Relaxed point defects in TaCuAu2Te4 (Pma2)

Each is one defect in a periodic cell, named by the atoms that it adds and removes. Nearby atoms may have rearranged, and its site needn't be the most stable one. Unless it was free, the lattice is the bulk crystal's, which may come from another functional.

One interstitial H atom (Au12Cu6HTa6Te24, charge +1), loosely relaxed in r2SCAN+rVV10:
49
Lattice="-8.5947 0 6.145 0 8.5956 6.145 -8.5947 8.5956 -6.145" pbc="T T T"
Te -8.62 10.47 -4.553
Te -6.418 8.44 -1.425
Te -10.727 8.743 -1.447
Au -8.597 4.296 0.006
Au -4.29 4.29 -0.034
Ta -10.736 6.465 -0.005
Cu -12.861 8.583 -0.026
Cu -8.577 8.588 -0.032
Ta -15.02 10.654 0.042
Ta -6.445 10.728 0.015
Au -8.636 12.846 -0.017
H -1.464 4.286 1.059
Te -8.483 6.548 1.51
Te -4.333 6.542 1.511
Te -12.974 6.551 1.524
Te -12.766 10.623 1.509
Te -8.68 10.616 1.53
Te -8.518 15.098 1.499
Te -4.228 2.072 1.551
Au -10.722 6.669 3.026
Au -6.479 2.024 3.09
Au -2.096 6.603 3.073
Au -14.952 10.604 3.101
Au -6.435 10.619 3.064
Au -10.726 15.184 3.07
Te -10.755 4.332 4.409
Te -2.209 4.288 4.512
Te -15.051 12.909 4.52
Te -10.74 12.877 4.511
Te -6.461 12.922 4.5
Te -6.614 4.282 4.652
Te -6.415 8.472 4.705
Te -10.737 8.757 4.713
Te -2.156 8.754 4.711
Te -14.997 17.025 4.691
Ta -10.719 6.47 6.139
Ta -2.172 6.469 6.143
Cu -12.865 8.589 6.131
Cu -8.574 8.628 6.094
Ta -6.448 10.751 6.149
Au -4.36 4.316 6.177
Cu -4.29 8.62 6.154
Au -12.886 12.885 6.152
Au -8.76 4.198 6.324
Te -8.451 6.629 7.67
Te -4.381 6.569 7.688
Te -12.795 10.628 7.674
Te -8.691 10.643 7.67
Cu -8.573 8.525 12.217

One interstitial H atom (Au12Cu6HTa6Te24, charge -1), loosely relaxed in r2SCAN+rVV10:
49
Lattice="-8.5947 0 6.145 0 8.5956 6.145 -8.5947 8.5956 -6.145" pbc="T T T"
Cu -8.613 8.598 -6.114
Te -8.659 10.646 -4.573
Te -10.75 8.829 -1.578
Te -6.412 8.462 -1.437
Cu -12.894 8.597 -0.051
Cu -8.582 8.615 -0.049
Ta -15.051 10.738 0.007
Ta -6.434 10.748 0.002
Au -8.554 12.926 0.032
Au -4.352 4.327 0.051
Ta -10.739 6.694 0.125
H -10.737 8.14 1.101
Te -12.805 10.64 1.494
Te -8.659 10.642 1.519
Te -4.242 2.056 1.561
Te -13.047 6.549 1.584
Te -8.426 6.53 1.562
Te -4.373 6.597 1.555
Te -8.575 15.147 1.584
Au -6.508 2.01 3.067
Au -10.72 6.474 3.13
Au -2.131 6.615 3.104
Au -14.996 10.644 3.093
Au -6.409 10.647 3.072
Au -10.741 15.036 3.381
Te -10.744 12.528 4.262
Te -6.464 4.32 4.523
Te -2.121 4.304 4.538
Te -10.759 4.237 4.596
Te -14.973 12.928 4.562
Te -6.514 12.925 4.557
Te -6.43 8.483 4.719
Te -10.738 8.703 4.698
Te -2.158 8.777 4.733
Te -15.071 17.055 4.726
Cu -12.868 8.635 6.146
Cu -8.594 8.619 6.13
Au -12.619 13.088 6.072
Au -8.854 13.055 6.065
Au -8.587 4.308 6.203
Au -4.302 4.33 6.159
Ta -10.747 6.462 6.176
Ta -2.153 6.488 6.161
Cu -4.298 8.607 6.17
Ta -6.466 10.758 6.159
Te -12.796 10.723 7.627
Te -8.711 10.707 7.622
Te -8.503 6.576 7.686
Te -4.325 6.562 7.719

One interstitial H atom (Au24Cu12HTa12Te48, atomic moments summing to 0.7 μB), loosely relaxed in r2SCAN+rVV10:
97
Lattice="-8.5947 8.5956 6.145 -8.5947 -8.5956 6.145 8.5947 8.5956 12.2899" pbc="T T T"
Au -2.166 -2.011 3.09
Te -2.152 4.318 4.508
Te -6.454 -0.134 4.7
Te -2.157 0.142 4.732
Cu -4.315 -0.002 6.129
Ta -6.454 2.136 6.143
Au -4.37 -4.283 6.175
Ta -2.172 -2.136 6.161
Au -8.616 4.275 6.16
Au -4.304 4.304 6.159
Au -0.025 4.273 6.173
Au 4.278 4.29 6.192
Au -8.725 -4.426 6.36
Te -4.4 -2.025 7.688
Te -8.426 -1.92 7.701
Te -8.687 2.03 7.672
Te -4.224 2.045 7.666
Te -0.089 2.023 7.692
Te -8.528 6.515 7.688
Te 0.081 6.545 7.675
Te -4.384 6.555 7.678
Te -8.67 -6.711 7.765
Au -2.165 -2.008 9.232
Au -10.682 -1.935 9.217
Au -6.453 2.006 9.218
Au -2.15 6.587 9.223
Au -6.404 10.569 9.265
Te -6.458 -4.306 10.687
Te -10.799 4.279 10.69
Te -6.47 4.305 10.68
Te -2.157 4.282 10.677
Te 2.144 4.284 10.687
Te -15.041 -0.157 10.861
Te -6.452 -0.153 10.854
Te -2.147 0.14 10.876
Te -10.745 0.174 10.882
Te -6.445 8.419 10.9
Te 2.151 8.439 10.865
Te -2.161 8.738 10.864
Ta -10.747 -2.12 12.295
Ta -2.16 -2.137 12.307
Cu -12.897 -0.004 12.281
Cu -8.589 -0.013 12.28
Cu -4.307 -0.012 12.274
Ta -15.075 2.088 12.34
Ta -6.454 2.12 12.294
Au -8.628 4.277 12.314
Au -4.312 4.297 12.314
Au -0.009 4.285 12.324
Ta 6.429 6.447 12.304
Ta -2.154 6.46 12.299
Cu -8.607 8.58 12.295
Cu -4.291 8.586 12.299
Cu -0.007 8.592 12.262
Cu 4.292 8.587 12.299
Ta -6.45 10.708 12.316
Ta 2.136 10.723 12.285
Te -4.394 -2.038 13.83
Te -12.813 2.041 13.818
Te -8.682 2.021 13.824
Te -4.219 2.033 13.814
Te -0.095 2.021 13.821
Te -8.533 6.537 13.826
Te 4.2 6.544 13.832
Te -4.375 6.55 13.836
Te 0.077 6.563 13.815
Te -4.217 10.625 13.841
Te -0.09 10.618 13.822
Te 4.375 10.652 13.796
Au -2.163 -2.012 15.378
Au -6.445 1.993 15.364
Au -2.146 6.623 15.392
Au -6.45 10.57 15.386
Au 2.148 10.619 15.356
Te -2.18 4.251 16.673
Te -10.769 4.281 16.83
Te -6.493 4.308 16.796
Te -2.176 12.867 16.821
Te 2.134 12.915 16.816
Te 2.004 4.297 16.92
Te -2.157 0.133 17.024
Te -6.427 8.421 17.034
Te -2.158 8.761 17.018
Au -4.313 4.281 18.354
Cu -8.587 8.571 18.429
Cu -0.016 8.617 18.39
Cu -0.003 17.124 18.411
Au -8.616 4.284 18.469
Ta -2.102 6.348 18.457
Cu -4.268 8.554 18.457
Ta -6.45 10.702 18.457
Au -4.309 12.868 18.488
H -1.705 4.725 19.403
Te -8.524 6.542 19.979
Te -4.345 6.498 19.963
Te -4.234 10.613 20.002
Au -6.473 10.627 21.542
